Relaxed structures: amorphous SiO2/HfO2 with an oxide layer of 75% Be and 25% Al

Each slab has the added oxide between SiO2 below and HfO2 above. Learned potentials melted, quenched and relaxed it. DFT then relaxed only its middle, for up to 12 steps.

A slab (Al2Be6Hf24O105Si24), relaxed in r2SCAN:
161
Lattice="10.5 0 0 0 10.5 0 0 0 28" pbc="T T F"
O 8.038 7.598 5.425
O 9.515 9.741 5.447
O 1.297 8.131 5.51
O 1.614 5.299 5.628
O 1.598 0.231 5.675
O 8.597 4.931 5.81
O 2.584 2.646 5.924
O 6.602 9.758 5.904
Si 0.568 9.525 6.008
Si 8.099 9.102 6.055
O 4.185 0.449 6.386
O 0.085 3.268 6.422
Si 1.607 3.85 6.432
Si 8.619 6.443 6.389
Si 1.216 6.733 6.351
Si 2.69 1.112 6.507
O 10.165 6.702 6.79
Si 9.147 3.828 6.886
Si 5.559 10.349 7.043
O 7.977 2.748 7.052
O 0.426 9.484 7.634
O 2.138 6.81 7.686
O 8.351 9.051 7.667
O 6.371 1.012 7.791
O 7.773 6.522 7.761
O 2.039 4.202 7.951
O 2.243 1.185 8.077
Si 7.746 1.691 8.247
O 9.152 0.88 8.252
O 5.19 9.317 8.275
O 9.245 4.48 8.394
Si 9.56 9.828 8.422
Si 2.451 5.575 8.699
Si 8.066 5.465 8.942
O 4.051 5.562 8.944
O 6.657 4.666 9.021
Si 2.673 1.404 9.64
O 7.517 2.113 9.813
Si 4.853 9.675 9.799
O 4.025 0.516 9.925
Si 5.361 5.222 9.851
O 9.794 9.366 9.926
O 1.479 5.576 9.951
O 8.62 6.194 10.244
O 3.034 2.855 10.279
O 6.329 9.313 10.416
O 1.458 0.878 10.526
O 5.904 6.599 10.535
O 4.163 8.495 10.86
O 4.935 4.307 11.113
Si 8.19 1.705 11.24
O 9.749 2.143 11.233
Si 5.779 8.016 11.196
O 8.169 0.107 11.498
Si 1.41 5.856 11.539
Si 9.411 9.543 11.495
Si 3.554 3.614 11.635
O 1.845 7.368 11.713
Si 0.533 1.312 11.79
Si 8.99 6.453 11.811
Be 3.139 7.931 12.043
O 9.125 8.07 12.032
O 10.403 5.676 12.1
O 2.484 4.739 12.156
O 0.063 10.342 12.329
O 7.408 2.434 12.466
O 7.781 5.977 12.688
O 5.41 0.23 12.836
O 6.108 8.135 12.759
O 1.237 2.231 12.89
O 3.948 2.674 12.923
Be 5.096 1.629 13.333
O 3.644 7.794 13.484
Si 6.221 9.607 13.622
Be 7.064 5.419 13.849
Be 5.105 7.456 14.041
Si 7.481 2.654 14.089
O 7.695 9.798 14.118
O 2.919 0.453 14.179
Hf 2.368 2.243 14.518
O 7.651 4.17 14.494
O 5.994 2.074 14.601
O 5.764 6.077 14.565
O 8.57 1.692 14.835
O 0.882 8.71 14.811
Hf 2.721 9.118 14.814
O 5.347 8.938 14.868
Be 8.095 0.129 15.298
Be 9.852 1.278 15.627
O 0.694 1.993 15.698
O 3.747 2.875 16.049
O 9.497 10.348 16.191
O 7.038 0.244 16.533
O 1.597 4.188 16.627
Hf 5.81 5.79 16.59
O 4.461 7.398 16.602
O 2.089 10.038 16.579
O 4.517 0.204 16.662
Hf 5.513 1.967 16.72
O 1.801 7.103 16.675
O 7.041 7.404 16.672
O 6.495 3.815 16.846
Hf 0.43 8.803 16.805
Hf 5.655 9.043 16.971
O 9.893 6.932 17.103
Al 0.41 2.89 17.248
Al 0.686 5.667 17.21
O 9.367 1.998 17.646
O 9.862 4.397 17.611
O 4.279 5.343 17.947
Hf 3.074 3.714 18.008
Hf 8.385 0.271 18.092
Hf 3.107 0.193 18.171
Hf 8.058 3.676 18.155
Hf 3.105 7.231 18.166
Hf 8.318 7.418 18.212
O 4.237 2.05 18.386
O 9.494 9.107 18.365
O 1.584 2.148 18.47
O 7.24 5.586 18.544
O 4.251 9.018 18.49
O 6.975 1.923 18.589
O 6.976 9.08 18.611
O 1.731 5.57 18.699
O 1.681 8.914 18.658
O 2.887 0.269 20.268
O 8.137 0.269 20.272
O 2.884 3.769 20.27
O 8.136 3.768 20.274
O 2.887 7.269 20.267
O 8.139 7.267 20.272
O 0.358 0.269 20.46
O 5.609 0.269 20.464
O 0.357 3.769 20.465
O 5.607 3.767 20.464
O 0.358 7.269 20.464
O 5.611 7.268 20.463
Hf 1.474 9.019 20.749
Hf 1.473 2.02 20.751
Hf 6.724 2.019 20.756
Hf 1.472 5.52 20.751
Hf 6.723 5.517 20.755
Hf 6.725 9.018 20.754
Hf 4.137 0.267 21.854
Hf 9.39 0.267 21.855
Hf 4.136 3.766 21.855
Hf 9.387 3.768 21.858
Hf 4.137 7.267 21.851
Hf 9.388 7.268 21.857
O 2.841 2.02 22.226
O 8.093 2.021 22.231
O 2.84 5.523 22.225
O 8.091 5.52 22.23
O 2.842 9.022 22.224
O 8.093 9.021 22.229
O 0.035 2.017 22.278
O 5.284 2.018 22.281
O 0.034 5.519 22.279
O 5.282 5.516 22.276
O 0.035 9.019 22.277
O 5.284 9.017 22.277

A slab (Al2Be6Hf24O105Si24), relaxed in r2SCAN:
161
Lattice="10.5 0 0 0 10.5 0 0 0 28" pbc="T T F"
O 3.55 8.438 5.341
O 6.117 7.909 5.402
O 0.806 8.001 5.535
O 8.722 7.001 5.573
O 2.307 5.9 5.782
O 5.354 0.035 6
O 6.654 5.325 6.043
Si 2.321 7.546 5.963
Si 4.986 8.916 6.027
Si 7.18 6.887 6.133
O 6.625 2.439 6.405
Si 10.06 7.42 6.439
Si 6.469 0.862 6.925
O 7.717 10.283 6.869
O 0.992 3.598 6.976
Si 6.401 3.985 6.986
Si 1.484 5.181 7.03
O 0.138 6.085 7.2
O 9.618 8.591 7.491
O 4.889 4.062 7.555
O 7.299 7.582 7.619
O 2.421 7.739 7.578
O 4.834 8.659 7.634
Si 8.091 9.01 7.856
O 7.447 4.266 8.185
Si 1.266 2.675 8.311
O 2.571 5.163 8.256
O 0.709 1.144 8.423
Si 3.432 8.661 8.428
O 2.777 10.134 8.421
O 6.251 1.048 8.55
O 2.889 2.609 8.502
Si 3.678 4.028 8.622
O 7.627 9.399 9.337
Si 1.518 0.05 9.378
O 0.662 3.669 9.55
Si 7.87 4.723 9.655
O 9.232 5.574 9.719
Si 6.878 0.237 9.852
O 3.853 8.238 9.917
O 0.819 9.175 9.977
O 4.164 4.369 10.1
O 1.072 6.407 10.091
Si 0.178 5.048 10.313
O 6.574 5.503 10.252
O 8.314 3.409 10.46
O 1.971 0.991 10.621
O 8.06 0.934 10.656
Si 0.804 7.796 10.945
O 5.749 10.406 10.981
Si 5.22 5.105 11.059
Si 3.708 7.831 11.446
Si 8.65 2.186 11.455
O 4.54 6.469 11.69
O 10.203 1.816 11.753
O 10.053 7.526 11.895
O 2.178 7.909 11.859
Si 1.253 1.385 12.018
O 0.054 4.824 11.964
O 5.564 4.112 12.238
Si 5.225 10.402 12.504
Be 9.6 6.146 12.565
O 4.521 8.816 12.594
O 8.064 5.591 12.746
O 4.289 1.134 12.849
O 7.869 2.565 12.777
O 1.879 2.704 12.815
O 1.444 0.104 12.942
Al 7.125 4.081 12.969
Be 0.767 3.934 13.179
Be 4.731 7.667 13.801
O 6.313 10.273 13.751
O 8.514 8.787 14.014
O 1.601 4.952 14.18
Hf 3.391 2.248 14.331
O 3.528 6.914 14.281
O 10.296 3.262 14.429
O 9.674 6.575 14.359
O 8.694 0.894 14.463
Be 9.935 1.719 14.614
O 6.726 4.558 14.62
Hf 7.593 6.371 14.605
Al 1.661 10.093 14.578
Si 7.768 10.155 14.566
O 5.937 7.542 14.731
Si 9.884 8.151 14.683
O 0.958 8.47 14.663
O 3.996 4.253 14.837
Si 2.982 5.532 14.813
O 3.261 0.254 15.123
O 0.53 0.754 15.281
O 5.089 2.082 15.437
Hf 5.234 0.117 16.048
Hf 0.705 4.157 15.992
O 2.138 2.701 16.06
Be 5.166 7.383 16.142
O 7.217 9.944 16.114
Hf 5.782 3.84 16.27
O 9.572 8.431 16.291
O 2.366 5.764 16.385
O 7.74 5.962 16.49
O 7.261 2.644 16.717
O 4.531 8.699 16.668
O 5.026 6.006 16.843
O 1.712 9.527 17.004
O 10.436 5.721 17.134
Hf 1.051 1.17 17.161
Hf 0.882 7.62 17.155
O 10.284 2.859 17.26
O 4.714 0.483 17.822
O 9.863 0.486 17.957
O 4.661 3.761 18.029
Hf 8.509 2.287 18.143
Hf 3.567 5.592 18.14
Hf 8.596 9.398 18.09
Hf 8.708 6.066 18.183
Hf 3.368 9.545 18.19
O 2.536 7.508 18.523
O 7.519 7.72 18.638
O 10.126 7.859 18.595
O 7.5 0.563 18.698
O 2.319 0.794 18.696
O 2.353 4.05 18.695
O 7.924 4.234 18.704
Be 3.563 2.979 18.797
O 3.51 2.433 20.305
O 8.759 2.43 20.304
O 3.511 5.922 20.304
O 8.759 5.927 20.303
O 3.513 9.423 20.299
O 8.765 9.425 20.303
O 0.98 2.426 20.494
O 6.231 2.427 20.498
O 0.981 5.925 20.495
O 6.232 5.925 20.5
O 0.986 9.426 20.502
O 6.236 9.424 20.492
Hf 2.097 0.677 20.784
Hf 7.349 0.677 20.78
Hf 2.1 4.176 20.786
Hf 7.349 4.176 20.786
Hf 2.1 7.674 20.782
Hf 7.352 7.675 20.785
Hf 4.762 2.426 21.89
Hf 10.011 2.426 21.889
Hf 4.763 5.924 21.892
Hf 10.014 5.925 21.889
Hf 4.765 9.423 21.883
Hf 10.012 9.425 21.891
O 0.656 0.677 22.313
O 3.466 0.678 22.255
O 5.907 0.673 22.305
O 8.713 0.679 22.256
O 0.66 4.173 22.312
O 3.467 4.183 22.264
O 5.911 4.172 22.316
O 8.717 4.183 22.262
O 0.662 7.673 22.311
O 3.469 7.676 22.254
O 5.912 7.677 22.312
O 8.72 7.678 22.261

A slab (Al2Be6Hf24O105Si24), relaxed in r2SCAN:
161
Lattice="10.5 0 0 0 10.5 0 0 0 28" pbc="T T F"
O 10.174 3.996 5.362
O 0.719 6.55 5.43
O 10.313 9.225 5.523
O 7.575 3.194 5.664
O 2.319 4.42 5.741
O 6.128 1.006 5.84
O 9.475 1.37 5.753
O 4.923 3.544 6.015
Si 0.816 5 5.994
Si 9.132 2.937 6.071
Si 0.765 8.012 6.134
O 2.261 8.677 6.194
Si 6.217 2.586 6.341
O 4.152 6.164 6.283
Si 10.264 0.127 6.407
O 5.412 8.695 6.417
Si 3.755 4.588 6.513
O 3.888 0.28 6.593
O 1.303 0.606 6.623
Si 5.433 10.312 6.734
Si 2.505 10.096 6.996
Si 4.936 7.294 7.159
O 0.504 5.069 7.592
O 6.242 6.45 7.606
O 9.269 3.171 7.675
O 0.287 7.834 7.678
O 9.679 10.195 7.87
O 6.409 2.52 7.966
O 8.171 8.088 8.028
O 3.454 4.271 8.077
O 6.099 10.469 8.217
Si 9.619 8.668 8.428
Si 9.75 4.507 8.46
O 4.032 7.667 8.463
O 8.523 5.543 8.586
Si 7.463 6.754 8.599
O 2.544 9.824 8.588
Si 6.594 1.3 9.028
O 8.104 1.518 9.547
Si 3.454 8.823 9.495
Si 3.295 3.732 9.598
O 3.348 2.099 9.716
O 9.911 3.595 9.861
O 10.029 8.78 9.977
O 6.989 7.133 10.094
O 4.424 9.981 10.061
O 1.894 4.297 10.172
O 5.757 1.559 10.378
Si 9.157 2.255 10.527
Si 4.254 1.009 10.562
O 4.395 4.378 10.655
O 2.872 8.121 10.831
O 0.426 6.45 10.874
O 9.919 0.851 11.049
Be 0.372 7.914 11.148
O 7.956 9.37 11.333
Si 9.542 9.784 11.302
Si 1.257 5.203 11.363
Si 7.13 7.943 11.511
O 8.652 2.955 11.906
O 5.602 8.297 11.987
O 3.752 0.898 12.065
O 2.651 5.783 12.135
Si 3.98 4.748 12.18
O 0.061 8.971 12.233
O 0.489 4.274 12.424
O 7.837 7.004 12.571
Hf 3.886 7.71 12.578
Si 9.644 3.588 13.045
O 4.916 5.792 12.997
O 3.612 3.53 13.104
Si 3.672 0.432 13.603
O 3.254 9.335 13.659
O 10.226 2.277 13.841
O 8.886 4.675 13.947
Al 8.204 6.266 14.092
O 8.715 10.329 14.1
Be 9.814 0.837 14.279
O 2.609 1.448 14.294
O 5.056 0.64 14.407
Be 1.13 1.925 14.718
O 4.528 7.491 14.784
O 9.143 7.646 14.823
Al 5.105 5.665 14.881
Hf 3.548 3.221 15.061
O 5.554 3.928 15.073
O 6.721 6.42 15.089
Si 8.444 9.119 15.082
Be 6.019 7.809 15.178
Be 3.248 8.483 15.207
O 0.475 0.535 15.257
O 1.835 7.774 15.361
O 6.83 9.085 15.474
O 1.513 3.263 15.59
O 3.69 5.171 16.049
Be 6.484 3.418 16.179
O 6.908 1.931 16.318
Hf 5.496 0.405 16.365
Hf 0.292 7.432 16.446
O 3.893 9.461 16.388
O 4.189 1.998 16.559
O 9.447 5.626 16.578
O 9.183 9.299 16.578
O 9.716 2.198 16.909
Hf 0.257 4.065 17.059
Hf 0.165 0.284 17.172
O 1.28 5.938 17.377
O 7.118 4.046 17.495
O 1.067 8.914 17.627
O 6.865 0.108 17.944
O 1.843 0.75 18.032
Hf 8.07 2.146 18.026
Hf 3.134 5.51 18.023
O 6.922 7.324 17.981
Hf 8.137 5.721 18.136
O 1.82 3.704 18.247
Hf 2.981 9.283 18.162
Hf 3.196 2.215 18.294
Hf 7.953 8.968 18.289
O 3.756 7.393 18.536
O 9.428 7.414 18.633
O 4.265 0.377 18.672
O 9.314 0.378 18.703
O 4.301 3.938 18.697
O 9.402 3.95 18.69
O 2.978 2.158 20.31
O 8.229 2.16 20.315
O 2.97 5.644 20.313
O 8.22 5.644 20.315
O 2.977 9.148 20.312
O 8.229 9.148 20.313
O 0.252 2.15 20.505
O 5.503 2.153 20.508
O 0.246 5.646 20.509
O 5.495 5.652 20.514
O 0.253 9.145 20.502
O 5.499 9.149 20.509
Hf 4.388 0.403 20.797
Hf 9.639 0.397 20.795
Hf 4.382 3.901 20.8
Hf 9.629 3.897 20.801
Hf 4.382 7.399 20.8
Hf 9.634 7.396 20.797
Hf 1.72 2.149 21.893
Hf 6.971 2.152 21.897
Hf 1.715 5.645 21.897
Hf 6.966 5.65 21.901
Hf 1.719 9.145 21.893
Hf 6.969 9.149 21.895
O 0.571 0.395 22.32
O 3.01 0.401 22.261
O 5.822 0.401 22.323
O 8.262 0.402 22.262
O 0.565 3.896 22.327
O 3.006 3.898 22.271
O 5.815 3.901 22.329
O 8.256 3.901 22.276
O 0.568 7.398 22.325
O 3.007 7.397 22.268
O 5.818 7.404 22.33
O 8.259 7.397 22.266

A slab (Al2Be6Hf24O105Si24), relaxed in r2SCAN:
161
Lattice="10.5 0 0 0 10.5 0 0 0 28" pbc="T T F"
O 3.506 0.895 5.203
O 6.03 0.002 5.33
O 8.492 1.073 5.431
O 0.724 1.404 5.353
O 3.828 8.836 5.642
Si 4.524 10.298 5.866
Si 2.151 1.126 6.086
Si 9.848 1.529 6.21
O 1.508 7.546 6.203
Si 7.138 0.727 6.276
O 4.62 3.964 6.315
O 7.426 4.479 6.259
O 1.972 4.996 6.412
O 9.909 5.659 6.493
O 9.697 3.078 6.617
Si 2.565 8.672 6.686
O 6.497 2.115 6.846
O 1.912 10.171 6.807
Si 6.124 3.7 6.918
Si 0.924 6.165 6.877
O 2.488 2.455 6.981
Si 3.104 3.962 6.982
Si 8.919 4.444 6.965
O 4.598 0.019 7.504
O 9.974 0.565 7.523
O 7.571 10.186 7.459
O 3.237 8.404 8.16
Si 8.942 10.105 8.341
O 3.309 4.565 8.447
O 0.801 6.593 8.446
O 6.092 4.233 8.461
O 8.658 4.427 8.583
O 9.435 8.549 8.576
Si 4.135 9.627 8.789
Si 0.142 7.748 9.419
Si 7.322 4.131 9.46
O 8.56 0.17 9.798
O 5.379 9.347 9.834
Si 2.785 4.093 9.927
O 0.945 9.068 9.949
O 3.455 0.117 9.958
O 7.501 2.617 9.992
O 1.235 4.537 10.1
O 2.815 2.531 10.222
O 10.076 2.18 10.392
Be 2.357 1.177 10.599
Si 8.621 1.563 10.578
O 7.178 5.166 10.696
Al 10.43 3.785 10.805
O 10.457 6.888 10.818
O 3.74 4.934 10.925
Si 4.777 10.352 11.02
O 5.559 1.234 11.373
Si 0.859 9.54 11.548
O 1.504 0.486 11.636
O 9.248 4.235 11.95
O 8.076 1.379 12.111
Si 7.746 4.717 12.15
O 9.848 9.417 12.199
Si 0.822 6.889 12.274
O 1.65 8.304 12.305
O 4.287 9.684 12.353
Si 6.583 1.87 12.473
Si 3.499 5.406 12.454
O 1.889 5.709 12.565
O 6.615 3.546 12.668
O 4.382 6.73 12.753
O 6.887 8.581 13.177
O 7.63 5.844 13.299
O 10.169 6.827 13.382
O 4.011 4.261 13.463
Hf 8.825 8.266 13.466
Hf 5.041 8.338 13.606
O 6.162 1.437 13.949
Be 5.427 4.257 13.893
Si 7.61 5.506 14.959
O 6.128 4.828 15.109
O 9.365 9.234 15.074
O 4.683 10.121 15.094
O 8.705 4.332 15.233
O 1.812 0.62 15.334
Si 5.36 1.088 15.289
O 0.687 3.28 15.315
O 4.883 7.777 15.546
O 4.177 2.166 15.634
O 7.984 6.956 15.592
Al 0.406 9.971 15.56
O 1.688 8.762 15.66
Be 2.816 9.902 15.707
Hf 2.152 2.42 16.24
Si 9.955 3.88 16.172
Be 5.146 9.096 16.366
O 6.283 1.347 16.604
Be 4.533 6.79 16.636
O 10.455 5.161 16.983
O 3.085 6.638 17.14
Hf 8.544 8.432 17.091
O 6.599 9.303 17.073
O 10.077 10.35 17.073
O 3.286 3.89 17.175
O 3.508 9.636 17.154
O 9.568 2.727 17.286
Hf 5.178 3.123 17.381
O 10.391 7.746 17.518
O 7.003 3.881 17.556
Hf 1.84 8.15 17.643
O 5.524 6.43 17.695
O 1.728 1.545 18.004
Be 8.302 3.162 18.215
O 8.284 6.894 18.463
Hf 6.606 0.234 18.582
Hf 9.94 0.927 18.652
O 4.847 1.653 18.652
Hf 2.999 5.28 18.699
Hf 6.822 5.527 18.744
Hf 10.223 5.95 18.742
Hf 3.264 0.329 18.799
O 8.097 1.711 18.874
O 8.467 9.711 18.976
O 1.575 6.783 19.117
O 1.385 4.287 19.223
O 4.925 4.347 19.172
O 8.668 4.395 19.227
O 1.633 9.586 19.151
O 4.984 9.677 19.27
O 3.224 0.286 20.834
O 6.728 0.287 20.835
O 10.229 0.288 20.83
O 3.216 5.538 20.826
O 6.72 5.537 20.822
O 10.231 5.537 20.826
O 3.227 3.01 21.027
O 6.732 3.012 21.024
O 10.23 3.011 21.029
O 3.223 8.262 21.027
O 6.725 8.261 21.018
O 10.224 8.262 21.021
Hf 1.478 4.128 21.314
Hf 4.977 4.127 21.308
Hf 8.481 4.126 21.311
Hf 1.474 9.379 21.315
Hf 4.975 9.379 21.318
Hf 8.476 9.379 21.314
Hf 3.229 1.541 22.417
Hf 6.73 1.544 22.417
Hf 10.23 1.54 22.418
Hf 3.221 6.789 22.411
Hf 6.723 6.791 22.407
Hf 10.224 6.793 22.411
O 1.476 0.248 22.789
O 4.978 0.249 22.791
O 8.483 0.248 22.788
O 1.48 2.691 22.845
O 4.981 2.691 22.837
O 8.479 2.691 22.844
O 1.474 5.499 22.788
O 4.971 5.498 22.777
O 8.474 5.501 22.778
O 1.47 7.941 22.841
O 4.976 7.939 22.839
O 8.471 7.941 22.838

A slab (Al2Be6Hf24O105Si24), relaxed in r2SCAN:
161
Lattice="10.5 0 0 0 10.5 0 0 0 28" pbc="T T F"
O 4.682 3.587 5.337
O 3.889 1.062 5.422
O 7.399 4.626 5.449
O 5.248 6.187 5.415
O 4.439 8.883 5.512
O 2.062 2.992 5.774
Si 5.783 4.693 5.833
O 0.279 1.008 5.854
O 9.86 3.636 6.026
Si 3.622 2.554 6.061
O 8.658 9.953 6.11
O 9.553 6.292 6.184
Si 5.192 7.603 6.21
Si 4.602 10.347 6.219
Si 0.587 2.57 6.346
Si 8.778 4.847 6.35
O 6.201 0.14 6.386
O 6.732 8.081 6.487
O 0.325 8.695 6.621
Si 10.162 10.208 6.652
Si 7.301 9.563 6.889
Si 10.303 7.266 7.275
O 5.727 4.439 7.425
O 4.367 7.405 7.58
O 3.867 2.398 7.68
O 4.069 10.345 7.764
O 8.222 4.952 7.897
O 1.017 6.368 7.891
O 0.714 2.523 7.962
O 10.142 0.188 8.206
O 9.318 7.638 8.519
O 7.586 9.566 8.492
Si 6.739 4.906 8.583
Si 4.22 1.172 8.706
Si 10.347 1.604 8.973
Si 4.479 6.776 9.053
O 8.9 2.291 9.175
O 5.959 6.156 9.212
O 5.689 1.368 9.398
O 3.11 5.94 9.365
Si 1.623 6.618 9.396
Si 8.525 8.664 9.494
O 1.609 8.191 9.741
O 6.889 3.91 9.813
O 3.221 0.947 9.966
O 4.471 7.964 10.145
Be 0.517 9.051 10.147
O 0.499 1.351 10.423
Si 8.156 3.101 10.358
O 9.638 9.414 10.387
O 0.634 5.957 10.536
O 7.652 7.848 10.603
Si 6.2 1.136 10.943
O 9.212 4.139 11.009
O 6.674 10.127 11.108
O 7.452 2.069 11.376
O 1.318 3.634 11.398
Si 0.144 4.741 11.436
Si 3.498 0.652 11.564
Si 4.224 8.131 11.727
Si 0.971 2.081 11.8
Si 7.053 8.738 11.825
O 4.917 1.362 11.916
O 3.507 9.579 11.901
O 2.27 1.325 12.35
O 3.33 6.973 12.409
O 5.697 8.105 12.436
O 10.361 2.203 12.947
O 8.158 8.984 12.974
O 10.378 5.096 13.077
Be 10.138 6.507 13.838
O 0.83 7.471 13.952
Al 10.268 3.52 14.063
Hf 2.675 6.748 14.265
O 7.261 0.514 14.525
Si 8.046 9.6 14.484
O 3.897 0.306 14.556
O 5.252 2.901 14.798
O 3.815 8.118 14.948
O 3.39 4.975 15.009
O 9.211 6.772 15.012
O 6.692 5.272 15.067
O 9.565 9.663 15.122
O 8.965 3.234 15.211
O 1.036 3.369 15.278
O 7.066 8.559 15.274
Hf 5.579 1.126 15.361
Al 5.11 4.486 15.387
Si 3.529 9.595 15.53
Be 7.987 4.415 15.553
Be 2.176 4.274 15.854
Hf 0.032 8.056 15.907
O 1.604 6.641 16.222
O 2.005 9.564 16.161
Hf 7.336 6.92 16.272
Hf 10.32 1.96 16.527
O 4.71 9.902 16.675
O 8.412 5.158 16.84
O 8.828 0.758 17.248
O 6.048 1.751 17.233
O 5.198 4.694 17.172
O 8.728 8.021 17.317
O 1.615 1.409 17.422
O 2.166 4.429 17.402
O 5.783 7.307 17.682
Be 7.424 1.315 17.937
O 0.579 8.288 17.991
O 10.306 3.059 18.069
Be 4.999 5.992 18.099
Hf 1.895 6.461 18.198
O 3.2 8.18 18.31
Hf 1.917 9.875 18.25
Hf 5.016 9.096 18.486
Hf 8.988 9.594 18.492
Hf 5.718 3.378 18.601
Hf 8.855 4.41 18.593
O 7.666 2.702 18.706
Hf 2.006 2.991 18.708
O 3.859 2.72 18.923
O 7.099 10.338 18.888
O 0.172 5.551 19.022
O 3.721 5.787 19.014
O 3.665 0.04 19.066
O 0.154 0.082 19.076
O 6.991 5.188 19.088
O 1.897 4.108 20.649
O 5.395 4.108 20.649
O 1.906 9.358 20.645
O 8.901 9.36 20.646
O 8.89 4.11 20.652
O 5.407 9.358 20.65
O 1.899 1.387 20.839
O 5.4 1.386 20.846
O 8.899 1.39 20.843
O 1.9 6.637 20.843
O 5.402 6.637 20.845
O 8.901 6.637 20.844
Hf 0.149 0.275 21.125
Hf 3.649 0.273 21.129
Hf 7.15 0.273 21.132
Hf 0.149 5.524 21.132
Hf 3.65 5.524 21.13
Hf 7.149 5.522 21.133
Hf 1.896 2.859 22.232
Hf 5.396 2.861 22.235
Hf 8.896 2.86 22.236
Hf 1.903 8.111 22.231
Hf 5.404 8.111 22.236
Hf 8.903 8.111 22.233
O 0.142 4.155 22.606
O 3.645 4.158 22.607
O 7.14 4.155 22.61
O 0.152 9.406 22.598
O 3.654 9.409 22.607
O 7.155 9.407 22.608
O 0.148 1.712 22.656
O 3.644 1.716 22.655
O 7.148 1.713 22.66
O 0.153 6.965 22.659
O 3.652 6.967 22.655
O 7.154 6.963 22.661

A slab (Al2Be6Hf24O105Si24), relaxed in r2SCAN:
161
Lattice="10.5 0 0 0 10.5 0 0 0 28" pbc="T T F"
O 6.951 3.549 5.296
O 6.337 0.711 5.365
O 8.089 6.135 5.621
O 4.456 2.57 5.666
O 9.718 8.455 5.678
Si 6.037 2.273 5.807
O 7.079 8.586 5.848
O 1.895 8.942 5.83
O 0.237 0.528 5.973
Si 8.378 7.651 6.213
O 2.039 2.406 6.303
Si 7.242 4.876 6.268
Si 0.393 9.435 6.271
O 4.548 9.423 6.337
Si 6.135 9.835 6.287
O 3.613 6.975 6.357
O 5.799 5.492 6.662
Si 3.227 8.515 6.685
O 9.952 2.892 6.794
Si 0.662 1.818 6.879
Si 3.451 2.865 6.922
O 3.433 4.455 7.204
Si 4.321 5.8 7.228
O 6.229 2.314 7.405
O 8.01 4.345 7.612
O 8.595 7.397 7.801
O 6.647 10.227 7.784
O 0.296 9.447 7.885
Si 8.977 3.139 8.076
O 3.767 2.085 8.339
O 2.76 8.645 8.259
Si 6.831 1.205 8.405
O 0.946 1.65 8.489
O 8.358 1.677 8.507
O 4.397 6.359 8.724
Si 1.286 8.733 8.946
O 0.512 7.299 9.123
Si 9.352 7.347 9.248
O 9.819 3.445 9.434
O 6.001 1.332 9.757
Si 4.416 1.745 9.786
Si 0.646 2.562 9.805
O 8.868 8.648 10.121
O 1.683 3.713 10.239
O 8.968 6.099 10.246
O 3.596 0.496 10.276
Si 4.048 6.584 10.289
O 1.448 9.465 10.352
O 2.488 6.179 10.558
O 4.41 3.035 10.739
O 4.209 8.098 10.732
O 0.628 1.511 11.035
O 4.991 5.573 11.166
Si 1.841 4.912 11.318
Al 3.658 9.607 11.267
Si 0.946 0.009 11.518
Si 8.819 8.967 11.72
Si 9.342 5.933 11.825
Si 4.531 4.167 11.856
O 0.367 5.328 11.952
O 10.032 9.972 12.044
O 7.43 9.607 12.191
O 2.994 4.446 12.394
O 2.283 10.323 12.45
O 9.153 7.481 12.483
O 4.747 10.128 12.579
O 8.272 5.024 12.658
O 5.808 3.773 12.866
Be 3.539 0.566 13.122
Si 6.204 9.808 13.307
O 3.944 1.877 13.599
Si 7.04 4.601 13.646
O 6.016 8.424 14.021
O 6.496 0.571 14.293
O 6.258 5.884 14.276
Be 9.53 7.666 14.354
O 10.486 8.967 14.408
Be 6.855 7.331 14.497
O 0.147 6.493 14.579
Be 0.85 5.209 14.709
Hf 5.418 2.254 14.768
O 7.407 3.599 14.865
O 1.512 3.965 14.991
O 2.828 7.328 14.966
Al 1.23 7.912 14.967
O 8.219 7.489 15.209
O 4.504 4.071 15.266
Be 5.055 5.501 15.264
Be 0.24 10.299 15.257
O 1.756 0.054 15.695
O 9.417 0.45 15.706
O 4.092 1.596 16.247
Hf 2.831 3.666 16.397
O 4.754 6.277 16.521
O 6.543 2.041 16.723
O 1.065 8.19 16.714
Si 2.89 0.505 16.827
Hf 7.892 0.322 16.856
O 6.518 9.13 16.912
Hf 3.007 7.353 16.974
O 3.58 9.385 16.98
Hf 7.909 3.65 17.089
O 2.068 5.463 17.122
O 7.183 5.541 17.1
O 1.94 1.979 17.211
Hf 7.905 7.546 17.269
O 9.812 4.142 17.426
O 8.896 9.336 17.829
O 8.834 1.85 17.919
O 4.282 3.874 18.072
O 9.565 6.951 18.206
Hf 5.466 5.641 18.347
Hf 0.272 2.094 18.401
Hf 5.24 2.073 18.399
Hf 0.496 5.514 18.401
Hf 0.226 8.824 18.406
Hf 5.141 9.257 18.413
O 3.86 0.596 18.48
O 4.255 7.376 18.637
O 0.969 0.204 18.795
O 6.755 3.724 18.838
O 6.512 0.37 18.861
O 6.723 7.329 18.909
O 1.307 3.736 19
O 1.539 7.287 18.956
O 0.206 2.039 20.539
O 5.454 2.039 20.545
O 0.206 5.54 20.54
O 5.455 5.539 20.546
O 0.206 9.038 20.541
O 5.456 9.038 20.545
O 2.733 2.034 20.741
O 7.981 2.034 20.741
O 2.733 5.534 20.739
O 7.982 5.535 20.74
O 2.734 9.034 20.737
O 7.983 9.034 20.741
Hf 1.621 0.284 21.024
Hf 6.87 0.283 21.03
Hf 1.62 3.784 21.024
Hf 6.869 3.785 21.029
Hf 1.62 7.284 21.023
Hf 6.87 7.284 21.029
Hf 4.206 2.033 22.13
Hf 9.458 2.034 22.125
Hf 4.205 5.534 22.129
Hf 9.457 5.534 22.126
Hf 4.205 9.033 22.128
Hf 9.458 9.032 22.127
O 0.253 0.288 22.497
O 5.501 0.286 22.502
O 0.253 3.785 22.496
O 5.502 3.786 22.503
O 0.254 7.287 22.498
O 5.501 7.287 22.503
O 3.061 0.284 22.552
O 8.313 0.284 22.553
O 3.06 3.785 22.551
O 8.313 3.785 22.551
O 3.06 7.284 22.551
O 8.312 7.283 22.554
